Relaxed surfaces of Sr2Ni8P (Amm2)

Miller indices refer to the conventional cell with roughly a = 3.9 Å, b = 16.9 Å, c = 4.9 Å. A slab's termination, or an adsorbate's site, needn't be the most stable one. Unless it was free, the lattice is the bulk crystal's, which may come from another functional.

A (010) slab (16 Ni, 2 P and 4 Sr atoms, net moment 5.5 μB), relaxed in r2SCAN with the first 10 atoms held:
22
Lattice="3.9204 0 0 0 4.875 0 0 0 30.2041" pbc="T T F"
Ni 1.96 0.007 12.122
Sr 0 2.439 12.138
Ni 0 0.002 14.114
P 1.96 1.039 14.114
Ni 1.96 3.326 14.114
Ni 1.96 0.007 16.106
Sr 0 2.439 16.09
Ni 0 0.005 17.643
Ni 1.96 1.214 18.311
Ni 1.96 3.651 18.307
Sr 0 4.868 7.504
Ni 1.96 2.419 7.927
Ni 0 2.437 9.244
Ni 1.96 1.198 9.925
Ni 1.96 3.67 9.925
Ni 0 4.873 10.514
Ni 0 2.448 18.988
Ni 1.96 2.45 20.479
Sr 0 0.029 20.579
Ni 0 2.479 22.206
P 1.96 3.412 22.496
Ni 1.96 0.973 22.62

A (151) slab (40 Ni, 5 P and 10 Sr atoms, net moment 15.9 μB), relaxed in r2SCAN with the first 18 atoms held:
55
Lattice="6.2558 0 0 3.0143 11.3459 0 0 0 26.211" pbc="T T F"
Ni 2.174 3.617 11.733
P 4.495 8.851 12.218
Sr 4.358 5.771 12.667
Ni 7.49 5.757 12.658
Ni 6.26 3.593 12.752
Ni 4.074 2.591 12.865
Ni 2.458 8.26 12.868
Ni 1.903 1.579 12.985
Sr 6.814 10.75 13.068
Ni 3.691 10.76 13.081
Ni 6.277 7.886 13.278
Ni 5.973 1.561 13.993
P 2.038 6.794 14.478
Sr 1.901 3.714 14.926
Ni 5.033 3.7 14.917
Ni 3.803 1.536 15.012
Ni 1.617 0.535 15.125
Ni 6.257 6.204 15.127
Sr 2.648 9.949 7.746
P 6.538 1.652 7.906
Sr 2.67 3.608 7.871
Ni 5.094 7.426 8.078
Ni 6.893 5.78 8.543
Ni 2.826 6.766 8.482
Ni 2.053 0.633 8.722
Ni 5.791 3.564 8.671
Ni 5.482 9.58 8.732
Ni 4.507 1.425 8.776
Ni 4.664 5.627 9.445
P 6.894 10.942 9.868
Ni 3.986 8.17 10.077
Ni 2.454 5.405 10.309
Ni 4.24 3.573 10.547
Sr 6.95 7.8 10.479
Ni 6.506 4.634 10.638
Ni 4.881 10.497 10.815
Ni 3.092 1.488 10.854
Sr 6.303 1.466 10.89
Ni 8.72 9.977 10.875
Sr 4.329 8.721 15.264
Ni 8.723 10.988 15.34
Ni 7.447 8.627 15.407
Ni 3.787 5.825 15.573
Ni 6.575 10.914 16.28
P 5.681 4.725 16.812
Ni 2.473 1.672 17.019
Ni 3.658 3.83 17.082
Ni 5.198 6.823 17.311
Ni 8.494 9.714 17.284
Ni 4.434 10.799 17.255
Ni 6.274 8.962 17.493
Ni 1.274 3.723 17.592
Sr 5.532 1.553 17.697
Sr 1.955 6.579 17.899
Ni 4.103 8.713 18.244

A (011) slab (48 Ni, 6 P and 12 Sr atoms, net moment 17.8 μB), relaxed in r2SCAN with the first 24 atoms held:
66
Lattice="7.8409 0 0 0 8.737 0 0 0 29.4443" pbc="T T F"
Sr 0 3.258 12.381
Sr 3.92 3.258 12.381
Ni 1.96 5.725 12.927
Ni 5.881 5.725 12.927
Sr 0 8.2 13.484
Sr 3.92 8.2 13.484
Ni 1.96 1.608 13.784
Ni 5.881 1.608 13.784
Ni 0 5.43 14.292
Ni 3.92 5.43 14.292
Ni 1.96 3.955 14.723
Ni 5.881 3.955 14.723
Ni 0 2.041 15.274
Ni 3.92 2.041 15.274
Ni 1.96 6.409 15.267
Ni 5.881 6.409 15.267
Ni 1.96 0.129 15.834
Ni 5.881 0.129 15.834
P 1.96 2.33 16.27
P 5.881 2.33 16.27
Ni 0 7.39 16.261
Ni 3.92 7.39 16.261
Sr 0 4.618 17.063
Sr 3.92 4.618 17.063
Sr 0 1.895 7.641
Ni 1.971 4.201 8.388
Ni 5.87 4.201 8.388
Sr 0 6.743 8.587
Sr 3.92 6.789 8.595
Ni 1.982 0.29 9.271
Ni 5.859 0.29 9.271
Ni 3.92 3.86 9.548
Ni 0 4.025 9.616
Ni 1.945 2.526 10.052
Ni 5.896 2.526 10.052
Ni 0 0.561 10.582
Ni 3.92 0.741 10.569
Ni 1.996 5.056 10.561
Ni 5.845 5.056 10.561
Ni 1.953 7.473 11.078
Ni 5.887 7.473 11.078
Ni 0 6.034 11.47
Ni 3.92 6.067 11.513
P 1.952 0.962 11.65
P 5.889 0.962 11.65
Ni 1.932 7.096 17.628
Ni 5.909 7.096 17.628
Sr 3.92 0.811 18.095
Sr 0 0.843 18.152
Ni 1.988 2.957 18.46
Ni 5.853 2.957 18.46
Ni 3.92 6.785 18.98
Ni 0 6.867 19.209
Ni 1.857 5.439 19.418
Ni 5.984 5.439 19.418
Ni 2.04 7.809 19.947
Ni 5.801 7.809 19.947
Ni 0 3.434 19.963
Ni 1.752 1.404 20.533
Ni 6.089 1.404 20.533
Ni 3.92 2.542 20.515
P 2.056 3.608 20.571
P 5.785 3.608 20.571
Ni 3.92 0.183 20.796
Ni 0 8.573 20.898
Sr 3.92 5.814 21.679

A (031) slab (24 Ni, 3 P and 6 Sr atoms, net moment 10.5 μB), relaxed in r2SCAN with the first 14 atoms held:
33
Lattice="3.9204 0 0 0 11.1295 0 0 0 26.2895" pbc="T T F"
Ni 1.96 3.108 11.239
Ni 0 6.871 11.19
Ni 1.96 0.583 11.375
Sr 0 9.641 12.005
Ni 0 1.603 12.545
Ni 1.96 7.162 12.54
Sr 0 4.694 13.083
P 1.96 2.284 13.326
Ni 1.96 0.104 13.857
Ni 0 7.468 13.903
Ni 1.96 8.766 14.376
Ni 1.96 6.311 14.914
Ni 0 10.074 14.865
Ni 1.96 3.787 15.05
Ni 1.96 8.914 7.945
Sr 0 6.364 8.167
Ni 1.96 3.951 9.008
Sr 0 1.444 9.172
Ni 0 9.215 9.21
P 1.96 10.23 9.752
Ni 0 4.242 10.226
Ni 1.96 7.938 10.192
Ni 1.96 5.577 10.69
Sr 0 1.669 15.594
Ni 1.96 10.306 16.226
Ni 0 4.412 16.599
P 1.96 5.277 16.798
Sr 0 7.75 16.929
Ni 1.96 3.219 17.553
Ni 0 10.756 17.683
Ni 1.96 0.894 17.926
Ni 0 2.198 18.365
Ni 1.96 9.824 18.532
